Relaxed point defects in TeSe4Mg5 (I-4)

Each is one defect in a periodic cell, named by the atoms that it adds and removes. Nearby atoms may have rearranged, and its site needn't be the most stable one. Unless it was free, the lattice is the bulk crystal's, which may come from another functional.

Se in place of one Mg atom (Mg24Se21Te5, charge -3, atomic moments summing to 0.6 μB), loosely relaxed in r2SCAN:
50
Lattice="0 9.5607 0 -9.5607 0 0 -4.7804 4.7804 15.1261" pbc="T T T"
Mg -5.818 2.807 1.311
Mg -3.876 6.867 1.351
Se -1.335 3.817 1.527
Mg -1.991 1.258 1.63
Mg -7.628 8.566 1.647
Se -6.584 0.958 3.009
Te -4.883 4.841 2.981
Se -8.621 6.744 3.046
Se -2.937 8.616 2.967
Mg -2.385 4.118 3.894
Se -10.689 1.966 3.958
Mg -10.486 7.751 4.374
Mg -4.694 9.628 4.538
Mg -8.33 1.899 4.612
Mg -6.845 5.911 4.593
Se -11.37 5.77 5.9
Se -3.923 1.932 6.097
Se -7.611 3.892 6.084
Se -5.638 7.7 6.056
Te -9.365 9.429 6.323
Mg -3.662 6.769 7.371
Mg -5.783 2.776 7.522
Mg -9.571 4.781 7.467
Mg -11.575 10.608 7.521
Mg -7.362 8.449 7.804
Se -10.482 2.899 9.016
Se -2.88 8.628 9.034
Te -4.753 4.853 9.073
Se -8.588 6.59 9.088
Se -6.587 10.503 9.16
Mg -10.53 7.612 10.463
Mg -8.555 11.517 10.497
Mg -12.295 3.777 10.62
Mg -6.754 5.879 10.732
Mg -4.707 9.559 10.651
Se -7.698 3.891 11.978
Se -11.431 5.735 12.001
Te -9.442 9.493 12.118
Se -13.316 11.481 12.062
Se -5.694 7.726 12.172
Mg -5.735 12.517 13.405
Mg -9.604 4.726 13.537
Mg -13.218 6.856 13.546
Mg -11.488 10.516 13.698
Mg -7.317 8.527 14.165
Se -6.95 10.925 14.814
Te -4.779 4.884 15.108
Se -8.716 6.527 15.054
Se -12.384 8.646 15.051
Se -10.636 12.521 15.069

Te in place of one Mg atom (Mg24Se20Te6, charge +2), loosely relaxed in r2SCAN:
50
Lattice="0 9.5607 0 -9.5607 0 0 -4.7804 4.7804 15.1261" pbc="T T T"
Mg -5.712 2.886 1.3
Mg -3.734 6.748 1.425
Mg -9.615 4.685 1.452
Mg -2.071 1.041 1.742
Te -7.503 8.521 1.66
Se -0.972 2.917 3.048
Te -4.806 4.801 3.03
Se -2.961 8.599 3.016
Se -6.613 1.155 3.07
Se -8.759 6.517 3.128
Mg -8.636 2.076 4.536
Mg -10.707 7.586 4.54
Mg -4.743 9.553 4.62
Mg -2.799 3.784 4.679
Mg -6.751 5.774 4.732
Te -9.557 9.555 6.046
Se -7.687 3.844 6.089
Se -11.451 5.714 6.081
Se -5.737 7.7 6.055
Se -3.835 11.446 6.056
Mg -5.792 2.759 7.487
Mg -3.774 6.791 7.484
Mg -9.564 4.794 7.598
Mg -7.557 8.547 7.689
Mg -11.565 10.582 7.68
Se -10.489 2.9 9.075
Te -4.776 4.776 9.067
Se -8.599 6.658 9.084
Se -2.901 8.618 9.071
Se -6.656 10.499 9.082
Mg -10.56 7.574 10.444
Mg -8.531 11.578 10.466
Mg -12.323 3.763 10.64
Mg -4.788 9.532 10.554
Mg -6.764 5.797 10.658
Se -7.633 3.839 12.106
Se -11.409 5.725 12.06
Se -5.71 7.656 12.123
Te -9.52 9.556 12.098
Se -3.835 11.428 12.052
Mg -13.225 6.867 13.399
Mg -5.81 12.202 13.418
Mg -9.492 4.877 13.498
Mg -11.614 10.478 13.578
Mg -7.531 8.54 13.696
Se -10.42 12.411 14.93
Te -4.779 4.786 15.117
Se -8.546 6.63 15.122
Se -12.468 8.612 15.11
Se -6.655 10.503 15.122

Mg in place of one Se atom (Mg26Se19Te5, charge +2), relaxed in r2SCAN:
50
Lattice="0 9.5607 0 -9.5607 0 0 -4.7804 4.7804 15.1261" pbc="T T T"
Se -3.874 1.9 0.024
Se -5.704 7.675 0.03
Se -1.834 5.678 0.1
Mg -5.825 2.837 1.422
Mg -3.747 6.821 1.487
Mg -9.449 4.797 1.562
Mg -2.037 1.09 1.664
Mg -7.488 8.595 1.653
Se -6.639 1.013 3.031
Se -10.445 2.948 3.031
Te -4.806 4.813 3.022
Se -8.566 6.701 3.02
Se -2.884 8.67 3.042
Mg -10.558 7.583 4.441
Mg -8.494 2.077 4.489
Mg -2.76 3.81 4.632
Mg -4.751 9.639 4.581
Mg -6.747 5.875 4.687
Te -9.53 9.603 6.031
Se -3.81 1.962 6.109
Se -7.608 3.906 6.109
Se -11.451 5.769 6.067
Se -5.687 7.751 6.108
Mg -5.758 2.822 7.549
Mg -9.534 4.849 7.517
Mg -3.722 6.882 7.51
Mg -11.514 10.612 7.647
Mg -7.531 8.659 7.665
Se -8.72 6.79 9.049
Se -10.331 2.913 9.056
Se -2.899 8.72 9.13
Se -6.597 10.547 9.169
Te -4.726 4.869 9.292
Mg -10.628 7.653 10.541
Mg -12.063 3.706 10.637
Mg -6.964 6.01 10.61
Mg -8.439 11.621 10.574
Mg -4.72 9.656 10.659
Se -7.543 3.984 12.17
Se -11.527 5.8 12.216
Se -5.582 7.684 12.238
Te -9.553 9.616 12.195
Se -13.375 11.607 12.216
Mg -4.577 5.179 12.252
Mg -9.562 4.79 13.683
Mg -5.838 12.283 13.717
Mg -7.552 8.54 13.786
Mg -11.591 10.539 13.859
Mg -13.025 7.454 14.09
Te -14.27 4.958 15.106

Mg in place of one Se atom (Mg26Se19Te5, charge +4), relaxed in r2SCAN:
50
Lattice="0 9.5607 0 -9.5607 0 0 -4.7804 4.7804 15.1261" pbc="T T T"
Mg -3.783 6.848 1.296
Mg -2.046 0.851 1.484
Mg -8.572 1.913 1.561
Mg -7.537 8.361 1.583
Mg -5.084 2.506 1.958
Mg -0.71 5.168 2.051
Se -10.439 2.798 2.982
Te -4.7 4.891 3.035
Se -2.92 8.601 2.993
Se -6.778 10.505 3.025
Se -8.617 6.674 3.109
Mg -10.569 7.674 4.524
Mg -6.765 5.819 4.722
Mg -4.682 9.462 4.675
Mg -8.531 2.07 4.783
Mg -2.879 3.829 4.853
Se -11.397 5.766 6.026
Se -7.59 3.916 6.136
Se -5.712 7.68 6.077
Te -9.561 9.583 6.122
Se -3.882 11.441 6.052
Mg -3.738 6.8 7.485
Mg -5.751 2.84 7.588
Mg -9.535 4.83 7.561
Mg -7.499 8.603 7.695
Mg -11.596 10.583 7.677
Se -10.429 2.885 8.97
Se -8.654 6.733 8.989
Se -2.927 8.643 9.059
Se -6.627 10.552 9.084
Te -4.769 4.887 9.203
Mg -10.579 7.614 10.376
Mg -8.52 11.586 10.44
Mg -12.21 3.744 10.497
Mg -4.776 9.576 10.525
Mg -6.951 5.887 10.615
Se -11.295 5.68 11.947
Se -5.83 7.764 12.049
Se -3.846 11.517 12
Se -7.69 3.883 12.079
Te -9.526 9.536 12.08
Mg -4.092 6.089 12.484
Mg -11.372 10.986 13.306
Mg -5.86 12.25 13.328
Mg -9.547 4.808 13.565
Mg -7.564 8.576 13.727
Te -14.227 4.827 14.993
Se -8.569 6.644 15.092
Se -6.65 10.566 15.081
Se -10.508 12.523 15.09

Mg in place of one Se atom (Mg26Se19Te5, charge -2), relaxed in r2SCAN:
50
Lattice="0 9.5607 0 -9.5607 0 0 -4.7804 4.7804 15.1261" pbc="T T T"
Mg -5.845 1.787 1.05
Mg -7.252 4.136 1.017
Mg -3.85 6.804 1.37
Mg -1.923 0.914 1.635
Mg -7.622 8.376 1.598
Mg -9.812 4.828 1.719
Te -4.951 4.712 2.819
Se -2.927 8.558 3.043
Se -1.306 2.895 3.103
Se -8.796 6.75 3.183
Se -6.635 10.155 3.166
Mg -8.282 2.633 3.468
Mg -6.842 5.804 4.56
Mg -10.638 7.697 4.617
Mg -4.74 9.454 4.633
Mg -3.039 3.787 4.677
Se -7.739 3.808 5.9
Te -9.545 9.757 5.998
Se -1.965 5.724 6.069
Se -5.741 7.594 6.098
Se -3.927 11.411 6.122
Mg -5.943 2.752 7.419
Mg -9.55 4.769 7.48
Mg -3.796 6.778 7.532
Mg -7.651 8.571 7.568
Mg -11.535 10.594 7.64
Se -8.584 6.648 9.037
Se -10.496 2.936 9.062
Te -4.846 4.748 9.052
Se -2.893 8.64 9.068
Se -6.681 10.455 9.059
Mg -10.528 7.583 10.455
Mg -8.546 11.542 10.469
Mg -12.342 3.81 10.648
Mg -4.79 9.551 10.61
Mg -6.713 5.905 10.749
Se -7.618 3.83 12.007
Se -11.376 5.738 12.012
Se -3.875 11.504 12.019
Te -9.562 9.576 12.113
Se -5.536 7.697 12.216
Mg -9.497 4.762 13.484
Mg -5.763 12.408 13.537
Mg -7.482 8.557 13.688
Mg -11.794 10.482 13.762
Mg -12.681 7.054 13.951
Se -8.348 6.497 14.993
Se -10.514 12.532 15.043
Te -14.234 4.853 15.098
Se -6.719 10.581 15.105

Mg in place of one Se atom (Mg26Se19Te5, charge -4), loosely relaxed in r2SCAN:
50
Lattice="0 9.5607 0 -9.5607 0 0 -4.7804 4.7804 15.1261" pbc="T T T"
Se -3.742 1.898 0.008
Se -5.772 7.747 0.03
Mg -9.225 6.107 0.749
Mg -8.782 3.305 0.849
Mg -6.022 2.796 1.138
Mg -3.893 6.907 1.448
Mg -1.833 1.097 1.492
Mg -7.38 8.728 1.682
Te -4.755 4.736 2.995
Se -2.833 8.656 3.049
Se -10.546 2.81 3.212
Se -8.537 6.913 3.181
Se -6.493 10.543 3.212
Mg -8.497 2.007 4.398
Mg -10.572 7.609 4.479
Mg -6.746 5.762 4.571
Mg -4.685 9.488 4.605
Mg -2.816 3.71 4.653
Se -11.451 5.715 6.036
Se -7.675 3.838 6.054
Se -5.691 7.612 6.102
Te -9.53 9.577 6.12
Se -3.839 11.392 6.146
Mg -5.844 2.699 7.476
Mg -9.592 4.742 7.527
Mg -3.742 6.739 7.5
Mg -7.553 8.478 7.69
Mg -11.558 10.529 7.713
Se -10.485 2.861 9.04
Te -4.802 4.715 9.031
Se -8.741 6.633 9.017
Se -2.885 8.561 9.08
Se -6.712 10.456 9.076
Mg -6.912 5.716 10.566
Mg -4.805 9.452 10.597
Mg -8.651 11.389 10.597
Mg -12.341 3.659 10.66
Mg -10.584 7.612 10.683
Se -5.807 7.52 11.868
Se -7.788 3.825 12.01
Se -11.379 5.558 12.005
Se -3.928 11.383 11.958
Te -9.575 9.515 12.297
Mg -5.884 12.291 13.332
Mg -13.191 6.937 13.417
Mg -9.563 4.8 13.707
Mg -12.166 9.671 13.866
Mg -6.465 8.24 14.343
Se -6.934 10.733 15.036
Te -14.249 14.099 15.081

Mg in place of one Se atom (Mg26Se19Te5, charge +3, atomic moments summing to 0.2 μB), relaxed in r2SCAN:
50
Lattice="0 9.5607 0 -9.5607 0 0 -4.7804 4.7804 15.1261" pbc="T T T"
Se -3.79 1.866 0.009
Se -5.695 7.742 0.021
Se -1.88 5.695 0.085
Mg -3.773 6.85 1.478
Mg -7.497 8.597 1.648
Mg -1.968 1.037 1.658
Mg -5.458 2.637 1.718
Mg -9.847 4.973 1.901
Se -2.877 8.664 3.043
Se -10.496 2.895 3.109
Te -4.795 4.858 3.054
Se -8.576 6.758 3.08
Se -6.649 10.508 3.109
Mg -8.492 2.085 4.535
Mg -10.571 7.638 4.511
Mg -4.733 9.587 4.63
Mg -2.795 3.803 4.715
Mg -6.764 5.873 4.73
Se -7.612 3.906 6.116
Se -11.447 5.777 6.078
Se -5.693 7.731 6.133
Te -9.529 9.627 6.072
Se -3.829 11.497 6.13
Mg -5.78 2.8 7.543
Mg -9.536 4.847 7.517
Mg -3.716 6.891 7.51
Mg -7.531 8.656 7.672
Mg -11.521 10.617 7.664
Se -10.312 2.906 9.049
Se -8.732 6.789 9.028
Se -2.906 8.725 9.131
Te -4.754 4.873 9.235
Se -6.608 10.541 9.166
Mg -12.094 3.736 10.517
Mg -10.629 7.652 10.495
Mg -6.976 6.006 10.562
Mg -4.74 9.644 10.625
Mg -8.426 11.62 10.563
Se -11.524 5.775 12.146
Se -3.865 11.67 12.146
Se -7.515 3.988 12.158
Mg -4.644 5.051 12.165
Se -5.578 7.66 12.198
Te -9.52 9.581 12.174
Mg -9.543 4.817 13.635
Mg -11.485 10.808 13.608
Mg -5.838 12.306 13.746
Mg -12.999 7.306 13.808
Mg -7.515 8.523 13.77
Te -14.218 4.985 15.08

Mg in place of one Se atom (Mg26Se19Te5, charge +1, atomic moments summing to 0.2 μB), relaxed in r2SCAN:
50
Lattice="0 9.5607 0 -9.5607 0 0 -4.7804 4.7804 15.1261" pbc="T T T"
Te -9.488 0.233 -0.001
Se -3.972 1.926 0.083
Se -1.736 5.631 0.143
Mg -6.064 2.859 1.444
Mg -3.741 6.753 1.448
Mg -9.235 4.622 1.536
Mg -7.489 8.558 1.627
Mg -2.074 1.102 1.658
Te -4.802 4.776 3.029
Se -8.564 6.662 3.008
Se -2.885 8.633 3.012
Se -10.477 2.926 3.071
Se -6.637 10.494 3.079
Mg -10.546 7.561 4.409
Mg -8.507 2.036 4.476
Mg -2.767 3.81 4.642
Mg -4.732 9.603 4.58
Mg -6.737 5.865 4.665
Se -3.8 1.943 6.111
Se -7.613 3.887 6.091
Se -11.453 5.777 6.072
Se -5.686 7.736 6.118
Te -9.54 9.574 6.052
Mg -5.746 2.83 7.539
Mg -9.526 4.852 7.507
Mg -3.716 6.904 7.527
Mg -7.518 8.657 7.686
Mg -11.512 10.613 7.669
Se -8.731 6.785 9.05
Se -10.317 2.92 9.053
Se -2.9 8.74 9.167
Se -6.557 10.553 9.165
Te -4.747 4.905 9.255
Mg -12.061 3.797 10.591
Mg -6.987 5.996 10.634
Mg -10.605 7.705 10.582
Mg -8.394 11.643 10.572
Mg -4.702 9.675 10.751
Se -7.569 3.989 12.205
Se -11.509 5.831 12.206
Se -5.648 7.653 12.212
Te -9.447 9.65 12.167
Se -3.87 11.778 12.163
Mg -4.547 5.183 12.299
Mg -9.594 4.787 13.718
Mg -11.672 10.484 13.686
Mg -7.548 8.522 13.837
Mg -5.842 12.322 13.788
Mg -12.953 7.692 13.976
Se -10.508 12.38 15.113

Mg in place of one Se atom (Mg26Se19Te5, charge -1, atomic moments summing to 0.3 μB), relaxed in r2SCAN:
50
Lattice="0 9.5607 0 -9.5607 0 0 -4.7804 4.7804 15.1261" pbc="T T T"
Se -1.901 5.783 0.008
Mg -5.647 2.122 1.052
Mg -7.495 4.16 1.127
Mg -3.86 6.761 1.348
Mg -1.955 0.884 1.619
Mg -7.583 8.479 1.581
Mg -10.005 4.787 1.924
Te -5.011 4.653 2.767
Se -2.97 8.532 3.014
Se -6.601 10.348 3.027
Se -8.785 6.802 3.113
Se -1.441 2.817 3.197
Mg -8.502 2.431 3.825
Mg -6.892 5.792 4.53
Mg -10.644 7.72 4.575
Mg -4.788 9.503 4.573
Mg -3.146 3.797 4.746
Te -9.501 9.796 5.942
Se -7.744 3.842 5.951
Se -1.969 5.743 6.03
Se -5.751 7.602 6.015
Se -3.967 11.388 6.148
Mg -5.942 2.763 7.469
Mg -9.583 4.791 7.503
Mg -3.806 6.809 7.491
Mg -7.614 8.564 7.552
Mg -11.522 10.618 7.622
Se -8.557 6.647 9.03
Se -12.409 8.637 9.039
Se -10.487 2.935 9.075
Te -4.8 4.764 9.052
Se -6.659 10.437 9.064
Mg -10.509 7.549 10.443
Mg -8.517 11.542 10.456
Mg -4.732 9.566 10.584
Mg -12.332 3.791 10.682
Mg -6.69 5.881 10.744
Se -11.355 5.728 12.047
Se -7.565 13.355 12.019
Te -9.473 9.528 12.084
Se -13.36 11.451 12.077
Se -5.47 7.698 12.191
Mg -9.489 4.67 13.466
Mg -5.695 12.394 13.558
Mg -7.397 8.554 13.673
Mg -11.612 10.387 13.705
Mg -12.804 7.094 13.819
Se -8.324 6.465 14.911
Se -10.539 12.449 15.035
Te -14.212 4.908 15.098

Mg in place of one Se atom (Mg26Se19Te5, charge -3, atomic moments summing to 0.3 μB), loosely relaxed in r2SCAN:
50
Lattice="0 9.5607 0 -9.5607 0 0 -4.7804 4.7804 15.1261" pbc="T T T"
Se -3.752 1.801 -0.001
Mg -8.913 3.476 0.834
Mg -9.278 6.273 0.773
Mg -6.051 2.774 0.981
Mg -3.915 6.868 1.438
Mg -1.879 1.023 1.533
Mg -7.386 8.715 1.695
Te -4.795 4.699 2.955
Se -6.515 1.037 3.132
Se -10.48 2.836 3.104
Se -2.872 8.632 3.055
Se -8.537 6.928 3.214
Mg -8.502 2.002 4.421
Mg -10.592 7.599 4.505
Mg -2.789 3.726 4.574
Mg -6.733 5.761 4.585
Mg -4.733 9.524 4.578
Se -11.44 5.683 6.042
Se -7.671 3.836 6.064
Se -5.683 7.63 6.096
Te -9.54 9.59 6.119
Se -3.824 11.414 6.091
Mg -5.822 2.703 7.465
Mg -3.737 6.721 7.5
Mg -9.585 4.718 7.561
Mg -7.551 8.483 7.671
Mg -11.571 10.548 7.699
Te -4.771 4.69 9.048
Se -8.696 6.624 9.029
Se -12.42 8.556 9.067
Se -6.692 10.451 9.07
Se -10.497 12.406 9.09
Mg -6.849 5.736 10.584
Mg -10.548 7.572 10.642
Mg -4.783 9.47 10.562
Mg -8.643 11.354 10.6
Mg -12.351 3.644 10.728
Se -5.654 7.507 11.893
Se -7.787 3.814 11.976
Se -3.88 11.325 12.045
Se -11.422 5.603 12.053
Te -9.506 9.432 12.334
Mg -5.905 12.288 13.309
Mg -13.165 6.9 13.603
Mg -9.58 4.733 13.671
Mg -11.957 9.952 14.1
Mg -6.716 8.261 14.166
Se -6.941 10.725 15.027
Se -10.608 12.432 15.116
Te -14.275 14.072 15.106

Mg in place of one Te atom (Mg26Se20Te4, charge +4), loosely relaxed in r2SCAN:
50
Lattice="0 9.5607 0 -9.5607 0 0 -4.7804 4.7804 15.1261" pbc="T T T"
Se -7.699 3.626 0.03
Se -5.826 7.867 0
Mg -3.71 6.864 1.297
Mg -9.617 4.711 1.508
Mg -5.704 3.115 1.643
Mg -2.456 1.192 1.898
Mg -6.674 7.915 2.479
Se -6.755 0.953 2.784
Se -1.074 2.922 3.011
Se -8.73 6.597 3.007
Se -3.041 8.624 3.013
Te -4.856 5.114 3.128
Mg -8.699 1.918 4.411
Mg -10.665 7.554 4.449
Mg -4.836 9.668 4.624
Mg -2.821 3.856 4.734
Mg -7.072 5.708 4.82
Se -5.872 7.72 5.945
Te -9.717 9.544 6.039
Se -3.91 1.937 6.059
Se -7.829 3.684 6.056
Se -11.464 5.769 6.083
Mg -3.86 6.787 7.401
Mg -5.897 2.77 7.476
Mg -9.665 4.685 7.584
Mg -7.703 8.52 7.606
Mg -11.684 10.543 7.72
Te -4.757 4.74 9.039
Se -8.606 6.553 9.042
Se -6.821 10.479 9.013
Se -10.645 12.435 9.136
Se -2.986 8.512 9.167
Mg -10.541 7.405 10.373
Mg -5.008 9.49 10.407
Mg -8.712 11.453 10.418
Mg -6.714 5.778 10.584
Mg -12.456 3.665 10.74
Se -7.588 13.283 11.956
Se -5.788 7.668 12.101
Te -9.745 9.445 12.147
Se -13.372 11.17 12.122
Se -11.547 5.634 12.346
Mg -12.876 7.878 12.621
Mg -5.971 11.825 13.168
Mg -9.34 4.679 13.389
Mg -7.646 8.488 13.667
Mg -11.57 10.594 13.879
Mg -11.528 5.724 15.112
Se -8.826 6.618 15.124
Se -6.707 10.428 15.106

Mg in place of one Te atom (Mg26Se20Te4, charge -2), loosely relaxed in r2SCAN:
50
Lattice="0 9.5607 0 -9.5607 0 0 -4.7804 4.7804 15.1261" pbc="T T T"
Se -5.71 7.589 0.033
Mg -9.046 0.908 0.502
Mg -2.182 0.447 1.271
Mg -5.985 2.553 1.341
Mg -9.608 4.735 1.436
Mg -3.703 6.716 1.372
Mg -7.466 8.592 1.719
Se -0.948 2.707 2.831
Te -4.814 4.649 2.913
Se -8.555 6.545 3.017
Se -2.98 8.438 3.179
Se -6.469 10.466 3.296
Mg -8.565 1.927 4.349
Mg -10.516 7.463 4.389
Mg -2.736 3.672 4.47
Mg -6.729 5.705 4.606
Mg -4.66 9.51 4.749
Se -7.715 3.777 6.015
Se -11.447 5.634 6.002
Te -9.552 9.498 6.03
Se -5.707 7.583 6.111
Se -3.741 11.479 6.12
Mg -5.787 2.815 7.429
Mg -9.57 4.745 7.537
Mg -3.716 6.74 7.497
Mg -7.511 8.556 7.66
Mg -11.498 10.562 7.686
Se -8.63 6.67 8.988
Se -6.665 10.567 9.035
Se -10.476 2.882 9.087
Te -4.794 4.782 9.118
Se -2.931 8.655 9.089
Mg -10.524 7.632 10.441
Mg -4.784 9.76 10.641
Mg -8.518 11.595 10.561
Mg -12.315 3.722 10.731
Mg -6.868 5.837 10.705
Se -11.305 5.733 11.91
Se -5.877 7.86 11.934
Se -7.74 3.903 12.102
Te -9.625 9.607 12.142
Se -3.921 11.587 12.241
Mg -13.602 6.315 12.953
Mg -9.631 4.77 13.649
Mg -7.535 8.657 13.772
Mg -11.723 10.514 13.785
Mg -5.706 13.316 13.86
Se -12.673 8.353 15.008
Se -8.719 6.711 15.084
Se -6.548 10.674 15.064

Mg in place of one Te atom (Mg26Se20Te4, charge -4), relaxed in r2SCAN:
50
Lattice="0 9.5607 0 -9.5607 0 0 -4.7804 4.7804 15.1261" pbc="T T T"
Mg -0.585 8.603 0.821
Mg -1.679 1.564 1.079
Mg -7.457 9.066 1.137
Mg -5.987 2.788 1.367
Mg -3.637 6.826 1.379
Mg -9.523 4.876 1.481
Te -4.787 4.805 2.999
Se -8.565 6.76 3.015
Se -2.838 8.651 3.033
Se -10.496 3.104 3.14
Se -6.55 1.021 3.174
Mg -8.554 2.024 4.378
Mg -10.545 7.553 4.391
Mg -4.685 9.531 4.539
Mg -6.82 5.813 4.592
Mg -2.816 3.829 4.651
Te -9.55 9.571 6.042
Se -7.668 3.831 6.058
Se -11.431 5.763 6.08
Se -5.716 7.676 6.063
Se -3.797 11.448 6.08
Mg -5.797 2.754 7.449
Mg -9.546 4.78 7.545
Mg -3.77 6.779 7.466
Mg -7.55 8.528 7.65
Mg -11.552 10.555 7.672
Se -10.517 2.897 9.027
Se -8.629 6.661 9.037
Se -2.863 8.575 9.048
Se -6.655 10.492 9.038
Te -4.779 4.758 9.055
Mg -8.589 11.498 10.469
Mg -10.573 7.495 10.577
Mg -4.8 9.442 10.574
Mg -12.312 3.775 10.733
Mg -6.796 5.811 10.697
Se -7.778 3.821 11.934
Se -13.308 11.317 11.934
Se -5.689 7.614 12.049
Se -11.474 5.704 12.098
Te -9.51 9.516 12.145
Mg -5.482 12.874 13.24
Mg -9.58 4.791 13.58
Mg -7.368 8.45 13.815
Mg -11.6 10.561 13.755
Mg -13.849 5.96 14.184
Se -8.845 6.735 15.101
Se -12.568 8.628 15.079
Se -6.553 10.612 15.06
Se -10.349 12.405 15.073

Mg in place of one Te atom (Mg26Se20Te4, charge -1, atomic moments summing to 0.2 μB), relaxed in r2SCAN:
50
Lattice="0 9.5607 0 -9.5607 0 0 -4.7804 4.7804 15.1261" pbc="T T T"
Se -3.828 1.869 0.021
Se -5.786 7.569 0.028
Mg -9.057 0.882 0.237
Mg -5.879 2.641 1.371
Mg -3.736 6.744 1.357
Mg -9.611 4.744 1.465
Mg -1.979 0.834 1.628
Mg -7.581 8.545 1.704
Te -4.823 4.718 2.941
Se -1.008 2.902 3.036
Se -8.615 6.565 3.04
Se -2.974 8.522 3.092
Se -6.586 10.48 3.171
Mg -8.573 2.001 4.398
Mg -10.585 7.486 4.41
Mg -2.83 3.769 4.615
Mg -6.763 5.755 4.623
Mg -4.74 9.548 4.648
Se -7.687 3.816 6.047
Te -9.569 9.525 6.002
Se -1.92 5.699 6.073
Se -5.709 7.631 6.088
Se -3.823 11.466 6.117
Mg -5.8 2.829 7.498
Mg -9.575 4.755 7.541
Mg -3.767 6.765 7.537
Mg -7.534 8.579 7.635
Mg -11.535 10.55 7.65
Se -8.62 6.676 8.974
Se -2.914 8.644 9.099
Se -6.679 10.551 9.06
Se -10.44 12.4 9.05
Te -4.779 4.79 9.208
Mg -10.504 7.621 10.434
Mg -4.794 9.674 10.596
Mg -8.527 11.558 10.585
Mg -12.231 3.654 10.7
Mg -6.931 5.823 10.718
Se -11.232 5.68 11.898
Se -5.886 7.821 11.955
Se -7.725 3.859 12.149
Te -9.584 9.549 12.184
Se -13.383 11.454 12.17
Mg -4.089 6.106 12.618
Mg -5.495 13.069 13.542
Mg -9.614 4.744 13.687
Mg -7.493 8.646 13.811
Mg -11.69 10.392 13.792
Se -12.68 8.254 15.074
Se -6.521 10.738 15.056

Mg in place of one Te atom (Mg26Se20Te4, charge -3, atomic moments summing to 0.3 μB), loosely relaxed in r2SCAN:
50
Lattice="0 9.5607 0 -9.5607 0 0 -4.7804 4.7804 15.1261" pbc="T T T"
Se -3.862 1.956 0.012
Mg -0.305 8.387 0.646
Mg -7.27 9.206 1.133
Mg -5.887 2.802 1.34
Mg -1.811 1.032 1.408
Mg -3.597 6.893 1.378
Mg -9.515 4.822 1.474
Se -8.619 6.792 2.924
Se -0.986 2.996 3.031
Te -4.773 4.862 2.957
Se -2.947 8.702 3.12
Se -6.55 1.102 3.198
Mg -8.59 2.057 4.387
Mg -10.564 7.597 4.374
Mg -6.844 5.846 4.534
Mg -2.825 3.809 4.606
Mg -4.776 9.574 4.644
Se -7.691 3.877 6.037
Se -11.436 5.758 6.026
Te -9.573 9.599 6.048
Se -3.828 1.933 6.112
Se -5.767 7.661 6.081
Mg -3.781 6.753 7.444
Mg -5.835 2.788 7.484
Mg -9.562 4.813 7.548
Mg -7.59 8.551 7.66
Mg -11.588 10.568 7.688
Se -10.521 2.916 9.021
Se -2.901 8.561 9.037
Te -4.8 4.785 9.094
Se -8.651 6.69 9.07
Se -6.662 10.478 9.078
Mg -8.608 11.509 10.465
Mg -10.609 7.524 10.571
Mg -4.809 9.395 10.62
Mg -12.308 3.769 10.736
Mg -6.82 5.848 10.728
Se -7.825 3.849 11.934
Se -13.303 11.295 11.918
Se -11.457 5.705 12.116
Te -9.554 9.542 12.144
Se -5.685 7.58 12.19
Mg -5.501 12.919 13.049
Mg -9.566 4.822 13.623
Mg -7.442 8.594 13.764
Mg -11.656 10.556 13.787
Mg -13.583 5.86 14.025
Se -12.572 8.528 15.076
Se -6.496 10.694 15.051
Se -10.323 12.393 15.068
